Relaxed surfaces of CoNiP (P-62m)

Miller indices refer to the conventional cell with roughly a = 5.8 Å, c = 3.3 Å. A slab's termination, or an adsorbate's site, needn't be the most stable one. Unless it was free, the lattice is the bulk crystal's, which may come from another functional.

A (11-21) slab (12 Co, 12 Ni and 12 P atoms), relaxed in RPBE with the first 18 atoms held:
36
Lattice="6.7429 0 0 -0.8456 6.6897 0 0 0 21.744" pbc="T T F"
P 0.79 0.896 5.805
Co 5.239 5.943 5.868
Co 2.922 1.388 6.32
Co 1.01 3.073 6.32
Ni 3.532 4.006 6.303
Ni 5.515 1.6 6.739
P 5.829 4.026 6.692
Ni 0.895 5.672 6.739
P 3.263 6.288 6.692
Co 1.021 1.158 8.02
P 2.526 2.865 7.967
Ni 5.21 5.91 8.429
Co 4.693 3.32 8.492
Co 2.705 5.072 8.492
Ni 3.526 0.976 8.839
Ni 0.526 3.62 8.839
P 5.897 1.59 9.07
P 0.838 6.05 9.07
Co 2.715 3.08 10.217
P 4.229 4.797 10.172
Ni 1.001 1.135 10.617
Co 5.254 0.301 10.708
Co -0.36 5.25 10.708
Ni 5.219 2.91 11.03
Ni 2.232 5.542 11.03
P 3.362 1.3 11.278
P 0.868 3.498 11.278
Co 4.408 5 12.497
P 5.894 6.686 12.497
Co 2.137 0.465 12.846
Co 0.193 2.179 12.846
Ni 2.69 3.051 12.893
Ni 4.672 0.9 13.128
Ni 0.307 4.748 13.128
P 5.068 3.121 13.389
P 2.46 5.42 13.389

A (11-21) slab with N added as an adsorbate (12 Co, 1 N, 12 Ni and 12 P atoms), relaxed in RPBE with the first 18 atoms held:
37
Lattice="6.7429 0 0 -0.8456 6.6897 0 0 0 21.744" pbc="T T F"
P 0.79 0.896 5.805
Co 5.239 5.943 5.868
Co 2.922 1.388 6.32
Co 1.01 3.073 6.32
Ni 3.532 4.006 6.303
Ni 5.515 1.6 6.739
P 5.829 4.026 6.692
Ni 0.895 5.672 6.739
P 3.263 6.288 6.692
Co 1.021 1.158 8.02
P 2.526 2.865 7.967
Ni 5.21 5.91 8.429
Co 4.693 3.32 8.492
Co 2.705 5.072 8.492
Ni 3.526 0.976 8.839
Ni 0.526 3.62 8.839
P 5.897 1.59 9.07
P 0.838 6.05 9.07
P 4.219 4.786 10.17
Co 2.716 3.08 10.254
Co 5.252 0.281 10.679
Ni 1.005 1.14 10.661
Co -0.38 5.246 10.679
Ni 5.245 2.907 11.068
Ni 2.226 5.568 11.068
P 3.366 1.259 11.243
P 0.826 3.498 11.243
P 5.886 6.677 12.423
Co 4.411 5.003 12.499
Co 2.144 0.565 12.987
Co 0.291 2.198 12.987
Ni 4.743 0.946 13.077
Ni 2.714 3.079 13.077
Ni 0.344 4.824 13.077
P 5.119 3.171 13.444
P 2.504 5.477 13.444
N 1.688 1.915 14.033

A (11-21) slab with N added as an adsorbate (12 Co, 1 N, 12 Ni and 12 P atoms), relaxed in RPBE with the first 18 atoms held:
37
Lattice="6.7429 0 0 -0.8456 6.6897 0 0 0 21.744" pbc="T T F"
P 5.06 3.111 5.846
P 2.452 5.41 5.846
Ni 4.669 0.888 6.111
Ni 0.296 4.744 6.111
Co 2.132 0.46 6.39
Co 0.189 2.173 6.39
Ni 2.681 3.041 6.354
Co 4.399 4.99 6.75
P 5.886 6.677 6.748
P 3.368 1.271 7.967
P 0.838 3.501 7.967
Ni 5.21 2.886 8.198
Ni 2.21 5.53 8.198
Co 5.235 0.293 8.545
Co -0.366 5.23 8.545
Ni 0.996 1.13 8.608
Co 2.705 3.069 9.017
P 4.21 4.775 9.07
P 5.893 1.587 10.163
P 0.835 6.046 10.163
Ni 3.555 0.963 10.463
Ni 0.51 3.647 10.462
Co 4.706 3.325 10.768
Co 2.708 5.086 10.768
Ni 5.216 5.916 10.814
Co 1.034 1.173 11.201
P 2.516 2.855 11.22
Ni 5.51 1.547 12.479
Ni 0.843 5.66 12.479
P 5.849 4.004 12.571
P 3.238 6.305 12.57
Ni 3.502 3.973 13.002
Co 2.863 1.464 13.072
Co 1.092 3.023 13.072
P 0.688 0.781 13.388
Co 5.178 5.874 13.408
N 2.559 2.904 14.102

A (11-21) slab with O added as an adsorbate (12 Co, 12 Ni, 1 O and 12 P atoms), relaxed in RPBE with the first 18 atoms held:
37
Lattice="6.7429 0 0 -0.8456 6.6897 0 0 0 21.744" pbc="T T F"
P 0.79 0.896 5.805
Co 5.239 5.943 5.868
Co 2.922 1.388 6.32
Co 1.01 3.073 6.32
Ni 3.532 4.006 6.303
Ni 5.515 1.6 6.739
P 5.829 4.026 6.692
Ni 0.895 5.672 6.739
P 3.263 6.288 6.692
Co 1.021 1.158 8.02
P 2.526 2.865 7.967
Ni 5.21 5.91 8.429
Co 4.693 3.32 8.492
Co 2.705 5.072 8.492
Ni 3.526 0.976 8.839
Ni 0.526 3.62 8.839
P 5.897 1.59 9.07
P 0.838 6.05 9.07
P 4.222 4.789 10.163
Co 2.721 3.087 10.273
Co 5.252 0.282 10.677
Ni 1.003 1.137 10.655
Co -0.379 5.246 10.677
Ni 5.262 2.896 11.068
Ni 2.213 5.584 11.068
P 3.364 1.255 11.241
P 0.823 3.495 11.241
P 5.889 6.68 12.427
Co 4.404 4.996 12.483
Co 2.162 0.546 12.968
Co 0.271 2.213 12.968
Ni 4.737 0.928 13.072
Ni 2.749 3.118 13.136
Ni 0.327 4.817 13.072
P 5.115 3.164 13.422
P 2.497 5.472 13.422
O 1.684 1.911 14.111

A (11-21) slab with O added as an adsorbate (12 Co, 12 Ni, 1 O and 12 P atoms), relaxed in RPBE with the first 18 atoms held:
37
Lattice="6.7429 0 0 -0.8456 6.6897 0 0 0 21.744" pbc="T T F"
P 5.06 3.111 5.846
P 2.452 5.41 5.846
Ni 4.669 0.888 6.111
Ni 0.296 4.744 6.111
Co 2.132 0.46 6.39
Co 0.189 2.173 6.39
Ni 2.681 3.041 6.354
Co 4.399 4.99 6.75
P 5.886 6.677 6.748
P 3.368 1.271 7.967
P 0.838 3.501 7.967
Ni 5.21 2.886 8.198
Ni 2.21 5.53 8.198
Co 5.235 0.293 8.545
Co -0.366 5.23 8.545
Ni 0.996 1.13 8.608
Co 2.705 3.069 9.017
P 4.21 4.775 9.07
P 5.897 1.592 10.16
P 0.84 6.052 10.16
Ni 3.579 0.966 10.503
Ni 0.51 3.669 10.495
Co 4.707 3.33 10.76
Co 2.711 5.088 10.764
Ni 5.226 5.918 10.809
Co 1.042 1.185 11.193
P 2.522 2.861 11.234
Ni 5.521 1.555 12.473
P 5.86 4.008 12.544
Ni 0.846 5.677 12.473
P 3.234 6.313 12.55
Ni 3.514 3.963 12.978
Co 2.876 1.454 13.064
Co 1.085 3.047 13.057
P 0.7 0.8 13.39
Co 5.183 5.885 13.389
O 2.573 2.922 14.221
